Relaxed point defects in NaMgN (P4/nmm)

Each is one defect in a periodic cell, named by the atoms that it adds and removes. Nearby atoms may have rearranged, and its site needn't be the most stable one. Unless it was free, the lattice is the bulk crystal's, which may come from another functional.

One N vacancy (Mg20N19Na20), relaxed in r2SCAN:
59
Lattice="3.8272 7.6545 -5.5468 3.8272 7.6545 5.5468 7.6545 -3.8272 5.5468" pbc="T T T"
Na 5.075 4.974 -2.284
Na 4.784 8.611 -2.301
N 6.666 6.692 -0.956
N 6.703 10.493 -0.956
N 2.854 2.815 -0.913
Mg 2.882 4.802 -0.128
Mg 8.594 6.709 -0.128
Mg 6.686 12.421 -0.128
Mg 4.789 2.881 0.027
Mg 8.606 2.86 0.027
Mg 6.689 4.798 0.014
Mg 10.452 4.796 0.013
Mg 4.779 6.714 0.022
Mg 6.681 8.607 0.022
Mg 8.597 10.517 0.014
N 4.819 0.922 0.933
N 4.748 4.778 0.943
N 8.576 4.819 0.933
N 4.784 8.611 0.936
N 8.618 8.575 0.943
N 8.577 12.403 0.933
Na 6.698 2.87 2.218
Na 10.525 10.525 2.218
Na 3.258 -0.982 2.266
Na 10.5 2.483 2.266
Na 2.896 3.258 2.266
Na 10.138 6.723 2.266
Na 6.934 6.762 2.255
Na 6.633 10.761 2.255
Na 8.296 0.863 3.285
Na 4.595 1.248 3.263
Na 8.801 4.493 3.263
Na 5.1 4.877 3.285
Na 12.147 8.422 3.263
Na 4.784 8.611 3.267
Na 8.518 8.927 3.285
N 6.753 -0.973 4.634
N 6.698 2.87 4.6
N 10.519 2.902 4.591
N 6.642 6.714 4.634
N 10.557 6.703 4.591
N 10.525 10.525 4.6
N 14.369 10.581 4.634
Mg 8.629 6.686 5.419
Mg 8.623 -0.884 5.56
Mg 6.687 0.962 5.574
Mg 8.626 2.879 5.561
Mg 6.708 4.779 5.574
Mg 10.541 4.789 5.569
Mg 4.773 6.625 5.56
Mg 12.443 6.681 5.569
Mg 6.771 8.6 5.56
Mg 10.533 8.597 5.561
N 8.646 0.992 6.48
N 8.605 4.82 6.49
N 12.475 8.618 6.49
Na 10.59 2.634 7.802
Na 10.289 6.633 7.802
Na 8.705 4.468 8.832
